Relaxed structures from a DFT study of these cases:
- the reaction MoCl5 → MoCl4* + Cl* at a full inhibitor layer of pyridine (bound by pyridine → C5H4N* + ½ H2; 4.7 per nm²) on bare W(110)
- MoCl5 adsorbed on a full inhibitor layer of pyridine (bound by pyridine → C5H4N* + ½ H2; 4.7 per nm²), less one molecule per cell, on bare W(110)
- MoCl5 adsorbed on a full inhibitor layer of pyridine (bound by pyridine → C5H4N* + ½ H2; 4.7 per nm²) on bare W(110)

They can include metastable forms and reference structures, such as a clean host or a free molecule. Learned potentials proposed many of the starting structures, and made any amorphous part.

A slab (C35Cl5H28MoN7W84, net moment 2 μB), relaxed in r2SCAN+rVV10 with the first 42 atoms held:
160
Lattice="12.9382 0 0 -5.9863 11.47 0 0 0 30" pbc="T T F"
W 3.862 0.273 6
W 11.586 0.819 6
W 6.373 1.365 6
W 1.159 1.912 6
W 8.883 2.458 6
W 3.669 3.004 6
W -1.545 3.55 6
W 6.179 4.096 6
W 0.965 4.643 6
W 8.69 5.189 6
W 3.476 5.735 6
W -1.738 6.281 6
W 5.986 6.827 6
W 0.772 7.374 6
W 8.497 7.92 6
W 3.283 8.466 6
W -1.931 9.012 6
W 5.793 9.558 6
W 0.579 10.104 6
W -4.635 10.651 6
W 3.09 11.197 6
W 0 0 8.235
W 7.724 0.546 8.235
W 2.51 1.092 8.235
W 10.235 1.639 8.235
W 5.021 2.185 8.235
W -0.193 2.731 8.235
W 7.531 3.277 8.235
W 2.317 3.823 8.235
W 10.042 4.37 8.235
W 4.828 4.916 8.235
W -0.386 5.462 8.235
W 7.338 6.008 8.235
W 2.124 6.554 8.235
W -3.09 7.101 8.235
W 4.635 7.647 8.235
W -0.579 8.193 8.235
W 7.145 8.739 8.235
W 1.931 9.285 8.235
W -3.283 9.832 8.235
W 4.441 10.378 8.235
W -0.772 10.924 8.235
W 3.273 8.478 10.449
W 5.799 9.544 10.438
W -4.631 10.623 10.443
W 3.857 0.271 10.474
W 11.575 0.813 10.485
W 6.367 1.365 10.488
W 1.162 1.899 10.469
W 8.871 2.455 10.48
W 3.685 3.038 10.47
W -1.545 3.541 10.484
W 6.205 4.104 10.482
W 0.973 4.627 10.456
W 8.71 5.186 10.466
W 3.479 5.75 10.498
W -1.739 6.28 10.473
W 5.996 6.824 10.49
W 0.771 7.381 10.468
W 8.498 7.923 10.469
W -1.913 9.005 10.464
W 0.576 10.115 10.479
W 3.098 11.191 10.462
W 2.497 1.093 12.575
W 5.046 2.184 12.646
W 2.287 3.783 12.637
W -0.372 5.452 12.605
W 6.921 11.457 12.63
W 7.816 0.529 12.703
W 10.264 1.679 12.703
W -0.184 2.788 12.671
W 7.547 3.263 12.664
W 9.983 4.398 12.675
W 7.28 6.005 12.704
W 2.15 6.564 12.671
W -3.129 7.123 12.656
W 4.648 7.702 12.658
W -0.581 8.211 12.65
W 7.123 8.754 12.691
W 1.889 9.26 12.672
W -3.259 9.856 12.707
W 4.451 10.378 12.667
W -0.836 10.894 12.668
W 4.847 4.889 12.75
C -1.324 6.632 14.186
N 5.502 0.817 14.328
C 6.742 1.55 14.312
N -2.508 5.824 14.343
C -0.235 1.142 14.42
C 3.505 4.521 14.439
N 11.548 1.937 14.452
N 2.366 5.323 14.465
C 2.391 10.302 14.534
C 6.055 6.048 14.555
N 5.002 6.962 14.603
N 7.653 9.136 14.745
C -3.936 9.388 14.703
N 3.739 10.609 14.677
H 0.041 7.952 15.229
C -0.866 7.359 15.338
H 3.85 0.161 15.4
C 4.803 0.661 15.513
H 10.369 3.286 15.512
H 0.65 5.881 15.5
H 1.457 0.477 15.57
C 0.566 1.096 15.597
C 7.192 2.05 15.578
H 8.149 2.56 15.611
C 11.254 2.67 15.58
H 4.688 3.149 15.566
C 3.786 3.74 15.584
C 1.543 5.285 15.565
C 9.888 5.704 15.608
H 0.551 10.045 15.597
H 9.046 5.032 15.669
H 3.491 7.883 15.677
C 1.609 10.255 15.702
H 7.181 4.677 15.761
C 6.432 5.455 15.778
C 4.347 7.221 15.761
H 5.916 8.934 15.821
C 6.979 9.096 15.898
C -3.27 9.509 15.933
H -2.2 9.652 15.929
C 4.262 10.897 15.884
H 5.311 11.16 15.906
C -1.444 7.205 16.565
C 5.299 1.071 16.707
C 0.202 1.759 16.738
C 6.526 1.784 16.744
C -0.941 2.587 16.718
C 3.002 3.779 16.709
C 1.843 4.572 16.691
C -2.548 6.331 16.704
C 2.156 10.5 16.95
C 5.851 5.814 16.978
C 4.767 6.699 16.962
C 3.504 10.847 17.038
C 7.601 9.262 17.122
C -3.959 9.454 17.135
H -1.038 7.709 17.434
H 1.17 4.621 17.54
H 4.745 0.873 17.616
H 0.784 1.673 17.648
H -1.219 3.175 17.584
H 3.272 3.208 17.59
H 6.948 2.086 17.694
H -2.986 6.134 17.672
H 1.548 10.476 17.847
H 6.197 5.373 17.906
H 4.239 6.963 17.87
H 7.017 9.232 18.032
H 3.954 11.097 17.991
H -3.43 9.564 18.076
Cl 8.778 3.786 18.245
Cl 11.432 1.102 19.758
Cl -1.356 4.409 19.796
Cl 8.142 1.073 19.967
Mo 9.86 2.737 19.99
Cl 9.361 3.386 22.069

A slab (C35Cl5H28MoN7W84, net moment 1.2 μB), relaxed in r2SCAN+rVV10 with the first 42 atoms held:
160
Lattice="12.9382 0 0 -5.9863 11.47 0 0 0 30" pbc="T T F"
W 3.862 0.273 6
W 11.586 0.819 6
W 6.373 1.365 6
W 1.159 1.912 6
W 8.883 2.458 6
W 3.669 3.004 6
W -1.545 3.55 6
W 6.179 4.096 6
W 0.965 4.643 6
W 8.69 5.189 6
W 3.476 5.735 6
W -1.738 6.281 6
W 5.986 6.827 6
W 0.772 7.374 6
W 8.497 7.92 6
W 3.283 8.466 6
W -1.931 9.012 6
W 5.793 9.558 6
W 0.579 10.104 6
W -4.635 10.651 6
W 3.09 11.197 6
W 0 0 8.235
W 7.724 0.546 8.235
W 2.51 1.092 8.235
W 10.235 1.639 8.235
W 5.021 2.185 8.235
W -0.193 2.731 8.235
W 7.531 3.277 8.235
W 2.317 3.823 8.235
W 10.042 4.37 8.235
W 4.828 4.916 8.235
W -0.386 5.462 8.235
W 7.338 6.008 8.235
W 2.124 6.554 8.235
W -3.09 7.101 8.235
W 4.635 7.647 8.235
W -0.579 8.193 8.235
W 7.145 8.739 8.235
W 1.931 9.285 8.235
W -3.283 9.832 8.235
W 4.441 10.378 8.235
W -0.772 10.924 8.235
W 6.381 1.344 10.445
W 8.864 2.457 10.448
W 8.717 5.185 10.449
W 0.565 10.106 10.442
W -4.622 10.633 10.43
W 3.864 0.285 10.479
W 11.573 0.81 10.5
W 1.158 1.908 10.479
W 3.666 3.015 10.472
W -1.546 3.551 10.495
W 6.182 4.096 10.508
W 0.96 4.623 10.451
W 3.486 5.726 10.489
W -1.746 6.287 10.486
W 5.993 6.836 10.488
W 0.772 7.359 10.463
W 8.494 7.921 10.467
W 3.307 8.496 10.461
W -1.917 9.01 10.466
W 5.788 9.573 10.484
W 3.11 11.179 10.503
W -0.002 0.008 12.633
W 7.73 0.542 12.62
W 7.558 3.25 12.644
W 10.014 4.349 12.619
W 2.163 6.633 12.555
W -0.607 8.227 12.64
W 1.844 9.286 12.636
W 2.435 1.073 12.653
W 10.219 1.644 12.681
W 5.059 2.223 12.668
W -0.257 2.735 12.712
W 2.278 3.81 12.676
W 4.815 4.897 12.733
W -0.329 5.432 12.678
W 7.314 5.981 12.654
W -3.144 7.135 12.698
W 4.681 7.647 12.672
W 7.17 8.693 12.683
W -3.258 9.873 12.688
W -0.815 10.932 12.662
W 4.471 10.354 12.907
N -2.247 5.739 14.181
C -1.227 6.75 14.162
N 5.677 0.807 14.312
C 6.774 1.746 14.255
C 3.915 3.14 14.331
N 2.795 2.266 14.375
C 11.952 0.143 14.514
Cl 1.564 5.364 14.534
C 6.284 5.971 14.527
N 5 6.54 14.524
N 10.706 0.749 14.559
C 2.227 9.814 14.649
N 7.838 8.755 14.748
C -3.796 9.179 14.662
N 3.581 9.745 14.854
Cl -0.491 3.187 15.265
H 9.499 4.544 15.402
C -0.757 7.187 15.424
C 5.081 0.563 15.538
H 1.368 1.296 15.504
C 7.191 2.314 15.501
H 8.013 3.021 15.483
C -2.66 5.289 15.487
H 0.202 7.687 15.465
H -1.789 11.416 15.479
C 2.161 2.021 15.564
C 4.299 3.699 15.57
H 5.229 4.228 15.603
H 3.287 7.048 15.594
H 0.318 9.944 15.592
H 9.107 1.373 15.719
C 4.294 6.666 15.692
H -5.323 10.941 15.706
C 6.627 11.372 15.743
C 10.113 0.996 15.761
H 7.805 5.181 15.833
C 6.82 5.616 15.796
H -2.049 9.603 15.821
C 1.38 9.839 15.764
H 6.25 8.161 15.89
C 7.264 8.514 15.926
C -3.099 9.352 15.867
C 4.056 9.563 16.089
H 5.125 9.526 16.186
C -2.669 6.215 16.587
C -1.509 7.031 16.59
C 5.554 1.057 16.709
C 6.65 1.955 16.699
C 2.501 2.633 16.733
C 3.597 3.504 16.729
C 12.069 0.291 16.939
C 10.765 0.811 16.947
C 4.848 6.393 16.915
C 6.15 5.864 16.972
C 1.873 9.642 17.044
Mo -1.238 4.675 17.067
C 7.906 8.738 17.132
C -3.72 9.191 17.098
C 3.24 9.47 17.205
H 9.448 6.337 17.277
H -1.236 7.586 17.48
H 5.048 0.799 17.63
H 1.921 2.436 17.625
H 7.048 2.372 17.616
H 3.926 3.972 17.649
Cl 0.897 5.636 17.709
H 4.255 6.564 17.804
H 12.621 0.185 17.865
H 10.282 1.109 17.866
Cl 9.547 3.75 17.871
H 6.622 5.633 17.922
H 1.204 9.605 17.897
H -3.175 9.377 18.018
H 7.381 8.559 18.062
H 3.687 9.306 18.177
Cl -0.476 2.992 18.604

A slab (C35Cl5H28MoN7W84, net moment 1.9 μB), relaxed in r2SCAN+rVV10 with the first 42 atoms held:
160
Lattice="12.9382 0 0 -5.9863 11.47 0 0 0 30" pbc="T T F"
W 3.862 0.273 6
W 11.586 0.819 6
W 6.373 1.365 6
W 1.159 1.912 6
W 8.883 2.458 6
W 3.669 3.004 6
W -1.545 3.55 6
W 6.179 4.096 6
W 0.965 4.643 6
W 8.69 5.189 6
W 3.476 5.735 6
W -1.738 6.281 6
W 5.986 6.827 6
W 0.772 7.374 6
W 8.497 7.92 6
W 3.283 8.466 6
W -1.931 9.012 6
W 5.793 9.558 6
W 0.579 10.104 6
W -4.635 10.651 6
W 3.09 11.197 6
W 0 0 8.235
W 7.724 0.546 8.235
W 2.51 1.092 8.235
W 10.235 1.639 8.235
W 5.021 2.185 8.235
W -0.193 2.731 8.235
W 7.531 3.277 8.235
W 2.317 3.823 8.235
W 10.042 4.37 8.235
W 4.828 4.916 8.235
W -0.386 5.462 8.235
W 7.338 6.008 8.235
W 2.124 6.554 8.235
W -3.09 7.101 8.235
W 4.635 7.647 8.235
W -0.579 8.193 8.235
W 7.145 8.739 8.235
W 1.931 9.285 8.235
W -3.283 9.832 8.235
W 4.441 10.378 8.235
W -0.772 10.924 8.235
W 0.78 7.386 10.434
W 5.805 9.552 10.45
W 3.852 0.264 10.459
W 11.585 0.81 10.494
W 6.362 1.371 10.475
W 1.165 1.897 10.454
W 8.871 2.447 10.476
W 3.682 3.047 10.459
W -1.534 3.529 10.456
W 6.213 4.118 10.502
W 0.963 4.649 10.473
W 8.712 5.189 10.485
W 3.485 5.751 10.485
W -1.736 6.281 10.481
W 6.002 6.836 10.487
W 8.497 7.912 10.5
W 3.273 8.473 10.451
W -1.929 9.004 10.452
W 0.573 10.106 10.488
W -4.655 10.625 10.464
W 3.103 11.186 10.457
W 2.47 1.102 12.548
W 5.036 2.199 12.633
W 2.3 3.766 12.622
W 10.075 4.302 12.617
W -0.377 5.523 12.562
W 4.652 7.674 12.627
W 1.851 9.23 12.644
W -0.881 10.896 12.648
W 12.908 0.021 12.709
W 7.794 0.506 12.729
W 10.232 1.58 12.712
W -0.157 2.726 12.719
W 7.524 3.181 12.656
W 4.844 4.909 12.745
W 2.13 6.545 12.66
W -3.083 7.148 12.705
W -0.603 8.231 12.722
W 7.127 8.741 12.747
W -3.315 9.89 12.719
W 4.441 10.362 12.659
W 7.282 6.039 12.816
N 5.39 0.841 14.297
C 6.664 1.51 14.339
C -0.496 1.354 14.426
C 3.506 4.482 14.403
Cl 8.506 4.507 14.445
N 2.369 5.295 14.446
C 2.213 10.523 14.471
Cl -1.131 4.304 14.575
N 4.887 6.956 14.584
N 3.574 10.272 14.608
N 11.044 1.367 14.658
C 5.99 6.107 14.657
C -1.289 7.57 14.678
N -2.574 7.11 14.796
N 7.665 9.094 14.831
C -4 9.587 14.756
H 3.607 0.381 15.254
C 4.609 0.74 15.44
H 1.406 1.619 15.397
H 3.193 7.757 15.44
H 4.738 3.149 15.509
C 3.817 3.707 15.541
H 0.337 10.425 15.496
C 0.349 1.439 15.571
C 7.073 1.942 15.644
C 1.595 5.288 15.578
H 0.73 5.928 15.55
C 1.408 10.334 15.605
H 8.018 2.451 15.744
C 4.091 7.193 15.655
H 0.477 8.057 15.786
H 5.176 9.968 15.847
C 4.103 10.06 15.82
C 10.573 1.25 15.923
C -0.54 7.699 15.859
H -2.271 10.041 15.943
H 9.498 1.121 16.007
C 6.258 5.583 15.95
H 8.794 6.499 15.993
C -3.104 6.795 15.983
H 6.128 8.352 15.981
C 7.09 8.831 16.013
C -3.321 9.795 15.968
H 7.059 4.881 16.108
C 5.087 1.041 16.672
C 3.05 3.736 16.675
C 1.906 4.55 16.682
C 6.366 1.653 16.778
C -0.12 1.235 16.857
C 4.396 6.74 16.912
C 1.949 10.056 16.853
C 11.432 0.877 17.041
C 3.328 9.956 16.965
C 5.523 5.928 17.063
C -1.07 7.339 17.089
C -2.375 6.87 17.155
C 7.691 9.131 17.219
C -3.948 9.625 17.19
H 4.46 0.88 17.54
H 1.259 4.606 17.545
H 3.329 3.164 17.552
H 11.159 0.089 17.731
H 0.578 1.113 17.679
H 6.778 1.927 17.742
Mo 10.977 2.783 17.745
Cl 8.94 3.934 17.71
H 3.747 6.986 17.743
H 1.307 9.945 17.719
H 3.809 9.789 17.92
H 5.8 5.528 18.032
H -0.467 7.405 17.988
H -2.826 6.562 18.088
H 7.171 8.926 18.146
H -3.41 9.816 18.112
Cl -0.656 4.314 18.901
Cl 10.301 1.628 19.648

A slab (C30Cl5H24MoN6W84, net moment 2 μB), relaxed in r2SCAN+rVV10 with the first 42 atoms held:
150
Lattice="12.9382 0 0 -5.9863 11.47 0 0 0 27.5" pbc="T T F"
W 3.862 0.273 6
W 11.586 0.819 6
W 6.373 1.365 6
W 1.159 1.912 6
W 8.883 2.458 6
W 3.669 3.004 6
W -1.545 3.55 6
W 6.179 4.096 6
W 0.965 4.643 6
W 8.69 5.189 6
W 3.476 5.735 6
W -1.738 6.281 6
W 5.986 6.827 6
W 0.772 7.374 6
W 8.497 7.92 6
W 3.283 8.466 6
W -1.931 9.012 6
W 5.793 9.558 6
W 0.579 10.104 6
W -4.635 10.651 6
W 3.09 11.197 6
W 0 0 8.235
W 7.724 0.546 8.235
W 2.51 1.092 8.235
W 10.235 1.639 8.235
W 5.021 2.185 8.235
W -0.193 2.731 8.235
W 7.531 3.277 8.235
W 2.317 3.823 8.235
W 10.042 4.37 8.235
W 4.828 4.916 8.235
W -0.386 5.462 8.235
W 7.338 6.008 8.235
W 2.124 6.554 8.235
W -3.09 7.101 8.235
W 4.635 7.647 8.235
W -0.579 8.193 8.235
W 7.145 8.739 8.235
W 1.931 9.285 8.235
W -3.283 9.832 8.235
W 4.441 10.378 8.235
W -0.772 10.924 8.235
W 3.66 3.032 10.442
W 0.97 4.634 10.446
W 3.127 11.173 10.434
W 3.87 0.288 10.494
W 11.587 0.804 10.485
W 6.398 1.361 10.498
W 1.155 1.901 10.47
W 8.881 2.444 10.464
W -1.549 3.548 10.481
W 6.178 4.06 10.47
W 8.681 5.182 10.489
W 3.473 5.742 10.469
W -1.748 6.286 10.465
W 5.994 6.822 10.489
W 0.76 7.394 10.458
W 8.504 7.938 10.472
W 3.3 8.462 10.481
W -1.907 9.017 10.474
W 5.814 9.537 10.456
W 0.584 10.11 10.486
W -4.623 10.628 10.458
W 2.473 1.129 12.62
W 2.239 3.856 12.63
W -0.39 5.47 12.615
W 7.308 6.017 12.625
W 2.119 6.608 12.632
W -3.101 7.126 12.648
W 6.928 11.46 12.646
W 7.876 0.501 12.661
W 10.269 1.652 12.659
W 4.855 2.259 12.701
W -0.191 2.805 12.673
W 9.984 4.401 12.675
W 4.878 4.923 12.702
W 4.64 7.639 12.665
W -0.579 8.209 12.666
W 7.111 8.698 12.734
W 1.893 9.265 12.689
W -3.242 9.881 12.715
W 4.459 10.36 12.685
W -0.832 10.934 12.7
W 7.546 3.304 12.754
C 6.859 1.513 14.172
N 5.561 0.95 14.295
N 2.548 5.25 14.316
C 3.781 5.998 14.253
C -1.325 6.486 14.257
C -0.261 1.176 14.426
N 11.499 1.944 14.449
N -2.595 5.81 14.352
C 2.401 10.248 14.581
C -3.933 9.489 14.71
N 3.748 10.519 14.716
C 4.566 1.825 14.797
N 7.684 9.127 14.783
C 7.278 2.677 14.93
C 4.917 3.248 14.851
C 6.291 3.647 15.13
H 3.724 1.4 15.331
H 4.147 3.851 15.313
C -0.864 7.181 15.42
H 0.113 7.655 15.377
H 8.214 2.696 15.47
H 10.251 3.231 15.521
H 0.961 4.572 15.482
C 1.852 5.191 15.512
C 4.211 6.639 15.461
H 5.194 7.092 15.457
H 1.462 0.604 15.582
C 0.546 1.187 15.6
C 11.165 2.654 15.581
H 8.757 5.218 15.58
C 9.677 5.792 15.562
H 0.532 10.18 15.626
H 6.474 4.552 15.7
C 1.598 10.347 15.73
H 5.998 8.782 15.918
C -3.25 9.734 15.915
H -2.202 10.007 15.868
C 4.278 10.865 15.899
H 5.34 11.074 15.908
C 7.047 9.043 15.959
C 2.28 5.82 16.639
C 3.488 6.561 16.619
C -1.564 7.137 16.598
C 0.159 1.844 16.741
C -1.037 2.594 16.728
C -2.776 6.412 16.674
C 2.14 10.696 16.957
C 3.504 10.967 17.04
C -3.906 9.65 17.132
C 7.684 9.298 17.159
H 3.873 6.99 17.535
H -1.168 7.623 17.483
H 0.769 1.801 17.636
H -1.392 3.125 17.601
H 1.723 5.696 17.558
H 9.605 6.322 17.596
H 1.509 10.801 17.831
Cl 5.772 1.846 17.914
Cl 6.799 5.881 17.887
H 3.959 11.284 17.969
H 7.135 9.211 18.087
H -3.375 9.859 18.055
Cl 8.745 3.251 18.184
Mo 6.481 3.807 18.856
Cl 4.218 4.393 19.259
Cl 7.012 3.658 21.023

A slab (C30Cl5H24MoN6W84, net moment 1 μB), relaxed in r2SCAN+rVV10 with the first 42 atoms held:
150
Lattice="12.9382 0 0 -5.9863 11.47 0 0 0 27.5" pbc="T T F"
W 3.862 0.273 6
W 11.586 0.819 6
W 6.373 1.365 6
W 1.159 1.912 6
W 8.883 2.458 6
W 3.669 3.004 6
W -1.545 3.55 6
W 6.179 4.096 6
W 0.965 4.643 6
W 8.69 5.189 6
W 3.476 5.735 6
W -1.738 6.281 6
W 5.986 6.827 6
W 0.772 7.374 6
W 8.497 7.92 6
W 3.283 8.466 6
W -1.931 9.012 6
W 5.793 9.558 6
W 0.579 10.104 6
W -4.635 10.651 6
W 3.09 11.197 6
W 0 0 8.235
W 7.724 0.546 8.235
W 2.51 1.092 8.235
W 10.235 1.639 8.235
W 5.021 2.185 8.235
W -0.193 2.731 8.235
W 7.531 3.277 8.235
W 2.317 3.823 8.235
W 10.042 4.37 8.235
W 4.828 4.916 8.235
W -0.386 5.462 8.235
W 7.338 6.008 8.235
W 2.124 6.554 8.235
W -3.09 7.101 8.235
W 4.635 7.647 8.235
W -0.579 8.193 8.235
W 7.145 8.739 8.235
W 1.931 9.285 8.235
W -3.283 9.832 8.235
W 4.441 10.378 8.235
W -0.772 10.924 8.235
W 8.872 2.459 10.449
W 3.68 3.008 10.436
W -1.766 6.282 10.443
W -4.637 10.625 10.428
W 3.871 0.278 10.472
W 11.572 0.812 10.508
W 6.387 1.384 10.51
W 1.14 1.899 10.484
W -1.538 3.546 10.519
W 6.189 4.107 10.493
W 0.963 4.615 10.456
W 8.695 5.183 10.476
W 3.465 5.749 10.453
W 5.985 6.838 10.475
W 0.769 7.368 10.483
W 8.487 7.932 10.464
W 3.292 8.475 10.479
W -1.908 9.006 10.459
W 5.786 9.551 10.479
W 0.573 10.122 10.457
W 3.102 11.185 10.463
W 2.475 1.056 12.548
W 2.279 3.802 12.599
W 10.063 4.365 12.647
W 4.85 4.916 12.594
W 2.131 6.542 12.61
W -3.107 7.176 12.625
W -0.579 8.209 12.637
W 12.883 0.012 12.692
W 7.719 0.591 12.669
W 10.203 1.641 12.693
W 4.957 2.166 12.698
W -0.367 5.477 12.651
W 7.397 6.027 12.688
W 4.656 7.629 12.722
W 7.102 8.784 12.688
W 1.892 9.226 12.685
W -3.284 9.887 12.691
W 4.398 10.373 12.732
W -0.824 10.882 12.67
W -0.104 2.66 12.829
W 7.586 3.309 12.782
C 1.032 5.128 14.241
C -1.568 6.823 14.185
N -1.903 5.426 14.285
N 5.257 0.8 14.404
C 6.617 0.521 14.496
N 0.985 3.728 14.491
C 12.31 0.946 14.58
N 11.028 1.492 14.68
Cl 4.291 3.764 14.725
C 2.501 9.486 14.728
C -3.948 9.588 14.71
N 7.672 9.221 14.777
N 3.753 10.038 14.8
Mo 6.186 5.29 14.886
Cl 8.323 6.426 15.025
H 1.611 7.038 15.054
Cl 4.572 7.135 15.123
Cl 7.547 3.358 15.22
C 1.592 5.969 15.241
H 3.399 1.007 15.305
H -1.027 8.565 15.308
C -1.222 7.502 15.392
C 4.455 0.868 15.512
C -1.873 4.844 15.536
H 10.757 3.813 15.554
H 1.043 0.239 15.722
C 1.447 3.283 15.702
C 7.142 0.407 15.813
C 0.06 0.694 15.789
H 1.441 2.217 15.827
H 8.205 0.254 15.932
C 10.497 1.761 15.895
H 9.495 2.168 15.888
H 6.086 8.595 15.929
H 0.881 8.729 15.908
C 1.884 9.129 15.935
C -3.251 9.741 15.919
H -2.215 10.039 15.885
H 5.341 10.65 15.936
C 7.092 8.975 15.957
C 4.355 10.226 15.975
C 2.03 5.482 16.447
C -1.187 6.878 16.602
C 1.918 4.103 16.688
C -1.531 5.505 16.669
C 4.97 0.812 16.771
C 6.357 0.6 16.918
C -0.492 0.965 17.028
C 11.172 1.531 17.075
C -3.863 9.528 17.144
H 2.463 6.146 17.185
C 7.746 9.128 17.166
C 2.524 9.279 17.157
C 3.784 9.855 17.182
Cl 6.036 5.361 17.36
H -0.943 7.431 17.502
H 4.318 0.927 17.626
H 2.265 3.665 17.615
H -1.561 4.975 17.612
H 6.799 0.587 17.908
H 0.051 0.727 17.935
H 10.682 1.759 18.013
H 7.224 8.888 18.083
H 2.035 8.97 18.075
H -3.301 9.649 18.065
H 4.335 10.009 18.102
